Relaxed structures from a DFT study of a vacancy of Ge next to interstitial H in Ge (Fd-3m)

They can include metastable forms and reference structures, such as a clean host or a free molecule. Learned potentials proposed many of the starting structures, and made any amorphous part.

A periodic cell (Ge215H, net moment 1 μB), relaxed in HSE06:
216
Lattice="-16.9712 0.0001 0 -0.0001 16.9732 0 0 0 -16.9735" pbc="T T T"
Ge -16.26 0.71 -16.283
Ge -10.602 0.708 -16.265
Ge -4.946 0.709 -16.26
Ge -13.431 3.542 -16.27
Ge -7.774 3.541 -16.259
Ge -16.268 6.368 -16.256
Ge -10.605 6.371 -16.259
Ge -13.428 9.198 -16.274
Ge -2.113 9.195 -16.252
Ge -16.258 12.03 -16.276
Ge -10.594 12.018 -16.268
Ge -7.771 14.849 -16.262
Ge -13.429 14.851 -16.273
Ge -2.118 14.87 -16.286
Ge -2.115 3.555 -16.246
Ge -4.935 6.376 -16.241
Ge -7.729 9.189 -16.216
Ge -4.941 12.005 -16.242
Ge -12.011 2.132 -14.854
Ge -0.705 2.112 -14.86
Ge -14.849 4.948 -14.852
Ge -14.836 10.618 -14.865
Ge -12.008 13.438 -14.858
Ge -0.69 13.475 -14.882
Ge -14.837 16.279 -14.865
Ge -6.359 2.126 -14.847
Ge -9.18 4.964 -14.845
Ge -3.527 4.976 -14.813
Ge -12.026 7.783 -14.847
Ge -6.274 7.793 -14.761
Ge -0.712 7.776 -14.829
Ge -9.181 10.603 -14.843
Ge -3.515 10.598 -14.813
Ge -6.358 13.43 -14.844
Ge -9.185 16.267 -14.85
Ge -3.533 16.262 -14.849
Ge -16.246 9.205 -13.455
Ge -2.102 12.078 -13.474
Ge -16.252 14.873 -13.45
Ge -13.419 0.71 -13.442
Ge -7.774 0.712 -13.432
Ge -2.121 0.707 -13.438
Ge -16.251 3.511 -13.45
Ge -10.599 3.548 -13.433
Ge -4.941 3.54 -13.426
Ge -13.446 6.368 -13.433
Ge -7.756 6.377 -13.42
Ge -2.116 6.399 -13.359
Ge -10.604 9.192 -13.433
Ge -13.425 12.029 -13.444
Ge -7.76 12.007 -13.429
Ge -10.591 14.846 -13.437
Ge -4.948 14.847 -13.431
Ge -4.791 9.172 -13.268
Ge -0.631 10.715 -12.099
Ge -14.841 2.112 -12.025
Ge -9.181 2.136 -12.02
Ge -3.532 2.117 -12.016
Ge -0.69 4.92 -12.04
Ge -12.024 4.958 -12.023
Ge -6.342 4.962 -12.012
Ge -14.872 7.776 -12.018
Ge -9.186 7.784 -12.013
Ge -12.023 10.607 -12.025
Ge -6.332 10.599 -12.003
Ge -9.181 13.424 -12.018
Ge -3.532 13.431 -12.017
Ge -14.819 13.475 -12.041
Ge -11.999 16.275 -12.027
Ge -6.364 16.263 -12.021
Ge -0.704 16.268 -12.026
Ge -3.28 7.831 -11.687
H -1.548 9.89 -11.181
Ge -16.263 0.707 -10.609
Ge -10.6 0.722 -10.607
Ge -4.952 0.704 -10.606
Ge -7.767 3.548 -10.597
Ge -2.126 3.539 -10.604
Ge -13.456 3.555 -10.615
Ge -16.342 6.399 -10.613
Ge -10.609 6.369 -10.607
Ge -4.916 6.366 -10.576
Ge -13.449 9.195 -10.617
Ge -7.762 9.188 -10.597
Ge -10.606 12.015 -10.608
Ge -4.908 11.988 -10.585
Ge -16.226 12.079 -10.627
Ge -7.771 14.842 -10.607
Ge -13.417 14.87 -10.611
Ge -2.119 14.854 -10.611
Ge -1.044 7.832 -9.451
Ge -3.467 10.474 -9.263
Ge -12.036 2.133 -9.196
Ge -6.379 2.104 -9.188
Ge -0.714 2.117 -9.197
Ge -3.57 4.902 -9.159
Ge -14.888 4.976 -9.203
Ge -9.199 4.951 -9.19
Ge -12.031 7.784 -9.2
Ge -6.364 7.76 -9.175
Ge -14.888 10.598 -9.215
Ge -9.19 10.601 -9.194
Ge -12.034 13.423 -9.199
Ge -6.348 13.426 -9.189
Ge -0.713 13.432 -9.198
Ge -14.852 16.263 -9.196
Ge -9.201 16.255 -9.193
Ge -3.536 16.264 -9.194
Ge -16.433 9.172 -7.939
Ge -13.442 0.709 -7.783
Ge -7.795 0.696 -7.775
Ge -2.124 0.704 -7.778
Ge -16.275 3.54 -7.788
Ge -10.62 3.541 -7.78
Ge -4.975 3.496 -7.755
Ge -13.46 6.375 -7.794
Ge -7.788 6.357 -7.769
Ge -2.153 6.367 -7.814
Ge -10.611 9.191 -7.782
Ge -4.944 9.19 -7.786
Ge -13.459 12.005 -7.788
Ge -7.775 12.018 -7.782
Ge -2.145 11.988 -7.823
Ge -16.27 14.848 -7.782
Ge -10.619 14.839 -7.782
Ge -4.952 14.853 -7.777
Ge -14.941 7.793 -6.455
Ge -14.855 2.126 -6.37
Ge -9.203 2.124 -6.363
Ge -3.541 2.104 -6.351
Ge -6.373 4.941 -6.356
Ge -12.038 4.961 -6.37
Ge -0.717 4.963 -6.387
Ge -9.2 7.778 -6.361
Ge -3.555 7.76 -6.366
Ge -12.033 10.603 -6.374
Ge -6.364 10.607 -6.366
Ge -0.727 10.599 -6.398
Ge -14.857 13.431 -6.371
Ge -9.195 13.431 -6.367
Ge -3.541 13.425 -6.382
Ge -12.026 16.265 -6.37
Ge -6.371 16.264 -6.358
Ge -0.709 16.263 -6.366
Ge -16.269 0.712 -4.955
Ge -10.612 0.705 -4.951
Ge -13.443 3.541 -4.954
Ge -2.133 3.548 -4.963
Ge -16.281 6.377 -4.973
Ge -13.485 9.189 -5
Ge -2.133 9.188 -4.968
Ge -16.273 12.007 -4.97
Ge -10.612 12.016 -4.955
Ge -4.947 12.018 -4.954
Ge -13.44 14.849 -4.958
Ge -2.123 14.842 -4.958
Ge -4.954 0.696 -4.934
Ge -7.787 3.533 -4.941
Ge -10.619 6.367 -4.949
Ge -4.961 6.358 -4.941
Ge -7.779 9.19 -4.95
Ge -7.781 14.844 -4.948
Ge -12.047 7.785 -3.555
Ge -12.025 2.124 -3.539
Ge -6.366 2.123 -3.526
Ge -0.711 2.136 -3.548
Ge -14.857 4.964 -3.549
Ge -9.199 4.954 -3.529
Ge -3.54 4.951 -3.53
Ge -6.368 7.778 -3.529
Ge -0.717 7.784 -3.543
Ge -14.858 10.603 -3.547
Ge -9.192 10.607 -3.536
Ge -3.535 10.601 -3.539
Ge -12.021 13.438 -3.543
Ge -6.362 13.431 -3.534
Ge -0.712 13.424 -3.548
Ge -14.852 16.267 -3.544
Ge -9.193 16.266 -3.536
Ge -3.537 16.255 -3.528
Ge -13.437 0.708 -2.126
Ge -7.777 0.705 -2.116
Ge -2.123 0.722 -2.129
Ge -16.268 3.548 -2.129
Ge -10.609 3.536 -2.119
Ge -4.949 3.541 -2.109
Ge -13.443 6.371 -2.124
Ge -7.78 6.367 -2.11
Ge -2.123 6.369 -2.12
Ge -16.268 9.192 -2.125
Ge -10.605 9.19 -2.124
Ge -4.948 9.191 -2.117
Ge -13.434 12.018 -2.134
Ge -7.775 12.016 -2.116
Ge -2.122 12.015 -2.123
Ge -16.265 14.846 -2.137
Ge -4.947 14.838 -2.11
Ge -10.606 14.85 -2.123
Ge -14.848 2.132 -0.717
Ge -9.19 2.124 -0.704
Ge -3.533 2.133 -0.693
Ge -12.019 4.958 -0.71
Ge -6.359 4.961 -0.691
Ge -0.707 4.958 -0.704
Ge -14.855 7.783 -0.703
Ge -9.174 7.785 -0.681
Ge -3.529 7.784 -0.697
Ge -12.014 10.61 -0.714
Ge -6.355 10.603 -0.695
Ge -0.706 10.606 -0.705
Ge -14.844 13.438 -0.72
Ge -9.186 13.437 -0.708
Ge -3.53 13.423 -0.694
Ge -12.018 16.27 -0.711
Ge -6.359 16.264 -0.703
Ge -0.703 16.275 -0.73

A periodic cell (Ge215H, charge -3), relaxed in HSE06:
216
Lattice="-16.9712 0.0001 0 -0.0001 16.9732 0 0 0 -16.9735" pbc="T T T"
Ge -16.268 0.703 -16.263
Ge -10.61 0.704 -16.262
Ge -4.943 0.701 -16.259
Ge -13.444 3.543 -16.258
Ge -7.778 3.537 -16.263
Ge -2.123 3.54 -16.263
Ge -10.613 6.372 -16.259
Ge -4.947 6.368 -16.263
Ge -7.775 9.192 -16.263
Ge -10.612 12.019 -16.263
Ge -13.445 14.842 -16.265
Ge -7.772 14.843 -16.258
Ge -16.288 6.394 -16.237
Ge -13.466 9.219 -16.235
Ge -2.128 9.187 -16.225
Ge -16.267 12.02 -16.216
Ge -4.922 11.999 -16.237
Ge -2.097 14.821 -16.235
Ge -12.028 2.121 -14.85
Ge -6.362 2.119 -14.849
Ge -0.708 2.122 -14.846
Ge -14.854 4.968 -14.847
Ge -9.195 4.953 -14.849
Ge -3.526 4.962 -14.841
Ge -12.041 7.781 -14.85
Ge -6.353 7.789 -14.841
Ge -0.653 7.848 -14.783
Ge -14.954 10.52 -14.773
Ge -9.192 10.607 -14.846
Ge -3.467 10.662 -14.783
Ge -0.796 13.333 -14.773
Ge -12.039 13.42 -14.844
Ge -6.347 13.433 -14.847
Ge -14.867 16.249 -14.844
Ge -3.534 16.246 -14.85
Ge -9.193 16.26 -14.85
Ge -13.474 11.99 -13.461
Ge -16.297 14.813 -13.461
Ge -13.446 0.701 -13.439
Ge -7.776 0.701 -13.434
Ge -2.121 0.696 -13.436
Ge -10.613 3.539 -13.434
Ge -4.948 3.54 -13.438
Ge -16.273 3.551 -13.433
Ge -13.466 6.395 -13.412
Ge -7.775 6.367 -13.438
Ge -2.128 6.406 -13.443
Ge -10.618 9.195 -13.436
Ge -4.909 9.187 -13.443
Ge -7.764 12.014 -13.433
Ge -10.613 14.841 -13.439
Ge -4.92 14.821 -13.412
Ge -16.576 9.447 -13.183
Ge -1.868 11.711 -13.183
Ge -14.954 7.857 -12.111
Ge -3.458 13.334 -12.111
Ge -14.856 2.126 -12.026
Ge -9.188 2.126 -12.026
Ge -3.531 2.122 -12.023
Ge -12.034 4.961 -12.031
Ge -6.352 4.963 -12.017
Ge -0.71 4.985 -12.025
Ge -9.192 7.784 -12.023
Ge -3.467 7.848 -11.968
Ge -12.043 10.608 -12.022
Ge -6.329 10.606 -12.025
Ge -9.189 13.431 -12.026
Ge -14.832 13.455 -12.032
Ge -0.708 16.244 -12.022
Ge -12.013 16.275 -12.024
Ge -6.354 16.254 -12.031
H -0.109 11.207 -11.424
Ge -1.868 9.447 -10.92
Ge -16.271 0.703 -10.615
Ge -10.6 0.714 -10.609
Ge -4.948 0.703 -10.611
Ge -13.442 3.544 -10.61
Ge -7.773 3.542 -10.613
Ge -2.117 3.551 -10.617
Ge -16.267 6.415 -10.611
Ge -10.612 6.367 -10.611
Ge -4.922 6.393 -10.632
Ge -13.474 9.17 -10.64
Ge -7.764 9.198 -10.617
Ge -10.611 12.016 -10.615
Ge -4.9 12.02 -10.611
Ge -7.771 14.845 -10.61
Ge -2.146 14.813 -10.64
Ge -13.426 14.861 -10.616
Ge -16.19 12.097 -10.534
Ge -0.796 7.857 -9.297
Ge -3.458 10.52 -9.297
Ge -12.025 2.126 -9.198
Ge -6.36 2.123 -9.197
Ge -0.711 2.125 -9.2
Ge -14.869 4.966 -9.213
Ge -9.191 4.955 -9.197
Ge -3.532 4.968 -9.197
Ge -12.039 7.787 -9.21
Ge -6.347 7.784 -9.197
Ge -14.832 10.598 -9.176
Ge -9.189 10.605 -9.2
Ge -12.022 13.435 -9.196
Ge -6.349 13.418 -9.213
Ge -0.718 13.455 -9.176
Ge -3.529 16.249 -9.21
Ge -14.852 16.266 -9.196
Ge -9.189 16.263 -9.198
Ge -13.438 0.709 -7.781
Ge -7.775 0.706 -7.782
Ge -2.124 0.701 -7.789
Ge -16.266 3.544 -7.785
Ge -10.608 3.54 -7.782
Ge -4.943 3.543 -7.788
Ge -13.445 6.366 -7.788
Ge -7.772 6.372 -7.788
Ge -2.097 6.395 -7.81
Ge -16.297 9.17 -7.817
Ge -10.613 9.191 -7.789
Ge -4.92 9.219 -7.81
Ge -13.426 12.015 -7.769
Ge -7.771 12.021 -7.785
Ge -2.146 11.99 -7.817
Ge -10.606 14.849 -7.781
Ge -4.949 14.842 -7.788
Ge -16.272 14.861 -7.769
Ge -14.855 2.126 -6.368
Ge -9.192 2.122 -6.368
Ge -3.534 2.121 -6.371
Ge -12.027 4.956 -6.37
Ge -6.361 4.954 -6.369
Ge -0.716 4.961 -6.377
Ge -14.867 7.787 -6.382
Ge -9.193 7.781 -6.371
Ge -3.534 7.781 -6.384
Ge -12.013 10.607 -6.356
Ge -6.354 10.599 -6.377
Ge -0.708 10.608 -6.386
Ge -14.852 13.435 -6.365
Ge -9.189 13.432 -6.368
Ge -3.529 13.42 -6.382
Ge -12.023 16.264 -6.366
Ge -6.359 16.261 -6.37
Ge -0.709 16.274 -6.356
Ge -10.607 0.707 -4.95
Ge -4.947 0.704 -4.953
Ge -13.439 3.54 -4.951
Ge -7.776 3.538 -4.953
Ge -2.119 3.538 -4.956
Ge -16.268 6.367 -4.954
Ge -10.61 6.368 -4.953
Ge -4.943 6.372 -4.956
Ge -13.446 9.191 -4.956
Ge -7.776 9.197 -4.956
Ge -2.121 9.195 -4.961
Ge -16.271 12.016 -4.954
Ge -4.948 12.019 -4.954
Ge -7.775 14.848 -4.951
Ge -2.124 14.841 -4.956
Ge -16.266 0.714 -4.943
Ge -10.601 12.021 -4.943
Ge -13.438 14.849 -4.949
Ge -12.025 2.122 -3.535
Ge -6.362 2.121 -3.537
Ge -0.711 2.126 -3.531
Ge -14.854 4.955 -3.534
Ge -9.194 4.952 -3.537
Ge -3.534 4.953 -3.538
Ge -12.028 7.781 -3.536
Ge -6.362 7.781 -3.538
Ge -0.708 7.784 -3.535
Ge -14.856 10.605 -3.532
Ge -9.188 10.605 -3.531
Ge -3.531 10.607 -3.535
Ge -12.025 13.432 -3.532
Ge -6.36 13.433 -3.534
Ge -0.711 13.431 -3.532
Ge -14.855 16.263 -3.532
Ge -9.192 16.263 -3.535
Ge -3.534 16.26 -3.536
Ge -13.439 0.706 -2.118
Ge -7.776 0.704 -2.119
Ge -2.119 0.701 -2.119
Ge -16.27 3.542 -2.115
Ge -10.61 3.538 -2.119
Ge -4.948 3.537 -2.121
Ge -13.444 6.372 -2.114
Ge -7.778 6.367 -2.121
Ge -2.123 6.367 -2.117
Ge -16.273 9.198 -2.106
Ge -10.613 9.197 -2.118
Ge -4.948 9.192 -2.117
Ge -13.442 12.021 -2.113
Ge -7.773 12.017 -2.115
Ge -2.118 12.014 -2.106
Ge -16.266 14.845 -2.113
Ge -10.608 14.848 -2.118
Ge -4.943 14.843 -2.114
Ge -14.854 2.123 -0.702
Ge -9.194 2.121 -0.705
Ge -3.534 2.119 -0.705
Ge -12.026 4.954 -0.703
Ge -6.362 4.953 -0.704
Ge -0.702 4.963 -0.694
Ge -14.854 7.784 -0.689
Ge -9.195 7.781 -0.705
Ge -3.526 7.789 -0.695
Ge -12.034 10.599 -0.696
Ge -6.352 10.613 -0.694
Ge -0.71 10.606 -0.672
Ge -14.869 13.418 -0.691
Ge -9.191 13.433 -0.702
Ge -3.532 13.433 -0.689
Ge -12.027 16.261 -0.701
Ge -6.361 16.262 -0.703
Ge -0.716 16.254 -0.696

A periodic cell (Ge215H, charge -1), relaxed in HSE06:
216
Lattice="-16.9712 0.0001 0 -0.0001 16.9732 0 0 0 -16.9735" pbc="T T T"
Ge -16.338 0.647 -16.368
Ge -10.61 0.698 -16.27
Ge -4.971 0.762 -16.253
Ge -13.442 3.528 -16.278
Ge -2.122 3.531 -16.266
Ge -7.794 3.552 -16.265
Ge -16.262 6.36 -16.271
Ge -10.614 6.38 -16.27
Ge -4.949 6.363 -16.267
Ge -13.452 9.211 -16.278
Ge -7.764 9.207 -16.26
Ge -2.118 9.199 -16.269
Ge -16.307 12.041 -16.306
Ge -10.607 12.029 -16.269
Ge -4.879 12.042 -16.262
Ge -13.465 14.847 -16.281
Ge -7.761 14.851 -16.257
H -2.715 15.514 -15.671
Ge -1.02 13.476 -15.209
Ge -12.039 2.106 -14.861
Ge -0.692 2.098 -14.885
Ge -14.849 4.945 -14.858
Ge -9.217 4.955 -14.85
Ge -3.534 4.95 -14.853
Ge -12.036 7.795 -14.858
Ge -0.71 7.776 -14.86
Ge -14.882 10.632 -14.87
Ge -9.193 10.615 -14.852
Ge -12.034 13.446 -14.867
Ge -6.343 13.425 -14.855
Ge -14.91 16.273 -14.902
Ge -9.19 16.263 -14.853
Ge -6.386 2.154 -14.84
Ge -6.376 7.764 -14.849
Ge -3.562 10.568 -14.825
Ge -3.623 16.36 -14.764
Ge -16.446 14.827 -13.639
Ge -13.468 0.683 -13.46
Ge -16.271 3.524 -13.455
Ge -16.274 9.202 -13.45
Ge -13.462 12.038 -13.458
Ge -2.125 12.041 -13.508
Ge -7.785 0.712 -13.435
Ge -2.134 0.762 -13.415
Ge -10.625 3.525 -13.442
Ge -4.96 3.556 -13.427
Ge -13.441 6.369 -13.446
Ge -7.798 6.362 -13.433
Ge -2.121 6.363 -13.438
Ge -10.618 9.206 -13.442
Ge -4.966 9.158 -13.421
Ge -7.772 12.024 -13.44
Ge -10.612 14.849 -13.444
Ge -4.977 14.857 -13.41
Ge -0.722 10.627 -12.054
Ge -14.955 13.459 -12.131
Ge -0.729 16.252 -12.072
Ge -14.857 2.113 -12.037
Ge -9.204 2.12 -12.022
Ge -3.547 2.155 -12.001
Ge -0.706 4.943 -12.031
Ge -12.029 4.951 -12.029
Ge -6.376 4.96 -12.011
Ge -14.855 7.786 -12.033
Ge -9.204 7.789 -12.022
Ge -3.538 7.764 -12.011
Ge -12.039 10.624 -12.033
Ge -6.365 10.603 -12.022
Ge -9.192 13.439 -12.027
Ge -3.532 13.425 -12.044
Ge -12.039 16.262 -12.038
Ge -6.382 16.271 -12.005
Ge -13.491 14.845 -10.666
Ge -16.274 0.686 -10.639
Ge -10.62 0.701 -10.612
Ge -4.953 0.712 -10.602
Ge -13.443 3.532 -10.618
Ge -7.785 3.532 -10.602
Ge -2.123 3.552 -10.592
Ge -16.268 6.367 -10.619
Ge -10.612 6.365 -10.612
Ge -4.954 6.362 -10.589
Ge -13.441 9.2 -10.617
Ge -7.784 9.199 -10.603
Ge -2.128 9.206 -10.623
Ge -16.28 12.036 -10.638
Ge -10.613 12.029 -10.616
Ge -4.948 12.024 -10.615
Ge -7.79 14.854 -10.597
Ge -2.13 14.851 -10.626
Ge -12.026 2.122 -9.198
Ge -6.366 2.12 -9.183
Ge -0.711 2.105 -9.209
Ge -14.854 4.95 -9.203
Ge -9.195 4.953 -9.192
Ge -3.537 4.955 -9.17
Ge -12.024 7.783 -9.199
Ge -6.365 7.789 -9.183
Ge -0.709 7.789 -9.207
Ge -14.855 10.624 -9.213
Ge -9.196 10.617 -9.191
Ge -3.535 10.615 -9.194
Ge -12.044 13.445 -9.222
Ge -6.36 13.439 -9.195
Ge -0.713 13.444 -9.204
Ge -14.859 16.262 -9.209
Ge -9.2 16.267 -9.187
Ge -3.535 16.263 -9.196
Ge -13.437 0.702 -7.788
Ge -7.775 0.701 -7.766
Ge -2.117 0.698 -7.776
Ge -16.264 3.524 -7.795
Ge -10.607 3.534 -7.78
Ge -4.945 3.525 -7.761
Ge -13.436 6.364 -7.787
Ge -7.775 6.365 -7.774
Ge -2.118 6.38 -7.773
Ge -16.265 9.204 -7.793
Ge -10.605 9.195 -7.781
Ge -4.945 9.206 -7.768
Ge -13.436 12.029 -7.79
Ge -7.771 12.029 -7.773
Ge -2.119 12.029 -7.779
Ge -10.608 14.849 -7.778
Ge -4.943 14.849 -7.774
Ge -16.267 14.851 -7.782
Ge -14.85 2.116 -6.371
Ge -9.188 2.122 -6.36
Ge -0.705 4.941 -6.377
Ge -12.019 4.951 -6.367
Ge -6.358 4.951 -6.357
Ge -14.847 7.786 -6.378
Ge -9.187 7.783 -6.362
Ge -3.529 7.795 -6.351
Ge -12.014 10.615 -6.372
Ge -0.701 10.615 -6.366
Ge -14.845 13.439 -6.368
Ge -3.521 13.446 -6.352
Ge -12.019 16.264 -6.368
Ge -0.704 16.261 -6.354
Ge -3.527 2.106 -6.348
Ge -6.355 10.624 -6.347
Ge -9.165 13.445 -6.343
Ge -6.349 16.262 -6.348
Ge -13.43 3.53 -4.956
Ge -16.257 6.357 -4.971
Ge -13.427 9.196 -4.96
Ge -13.435 14.858 -4.951
Ge -16.259 0.71 -4.945
Ge -10.598 0.702 -4.949
Ge -4.927 0.683 -4.919
Ge -7.769 3.532 -4.943
Ge -2.11 3.528 -4.945
Ge -10.6 6.364 -4.95
Ge -4.942 6.369 -4.945
Ge -7.77 9.2 -4.945
Ge -2.11 9.211 -4.934
Ge -16.258 12.027 -4.95
Ge -10.596 12.029 -4.95
Ge -4.929 12.038 -4.924
Ge -7.721 14.845 -4.895
Ge -2.106 14.847 -4.922
Ge -0.7 7.762 -3.552
Ge -12.015 2.116 -3.535
Ge -6.35 2.113 -3.529
Ge -0.706 2.112 -3.518
Ge -9.183 4.95 -3.532
Ge -3.53 4.945 -3.537
Ge -14.841 4.954 -3.545
Ge -12.008 7.786 -3.539
Ge -6.354 7.786 -3.531
Ge -14.841 10.604 -3.545
Ge -9.174 10.624 -3.53
Ge -3.517 10.632 -3.504
Ge -12.018 13.439 -3.541
Ge -0.667 13.445 -3.512
Ge -14.853 16.259 -3.533
Ge -9.178 16.262 -3.527
Ge -3.486 16.273 -3.477
Ge -6.256 13.46 -3.431
Ge -13.441 0.71 -2.126
Ge -7.748 0.686 -2.112
Ge -16.253 3.539 -2.132
Ge -10.591 3.524 -2.121
Ge -4.932 3.524 -2.115
Ge -13.415 6.357 -2.129
Ge -7.768 6.367 -2.118
Ge -2.116 6.36 -2.124
Ge -16.238 9.155 -2.147
Ge -10.594 9.204 -2.12
Ge -4.937 9.202 -2.112
Ge -13.436 12.028 -2.128
Ge -7.748 12.036 -2.105
Ge -2.082 12.041 -2.078
Ge -16.305 14.93 -2.081
Ge -10.605 14.851 -2.119
Ge -2.019 0.648 -2.049
Ge -4.748 14.827 -1.94
Ge -14.868 2.111 -0.708
Ge -9.178 2.105 -0.704
Ge -3.502 2.098 -0.722
Ge -12.009 4.941 -0.709
Ge -6.356 4.943 -0.708
Ge -0.704 4.943 -0.711
Ge -14.834 7.762 -0.714
Ge -9.18 7.79 -0.706
Ge -3.527 7.776 -0.705
Ge -12.02 10.615 -0.714
Ge -6.333 10.627 -0.692
Ge -0.671 10.561 -0.743
Ge -14.874 13.446 -0.747
Ge -9.182 13.444 -0.702
Ge -12.032 16.261 -0.71
Ge -6.315 16.252 -0.685
Ge -0.916 15.999 -0.5
Ge -3.178 13.477 -0.395
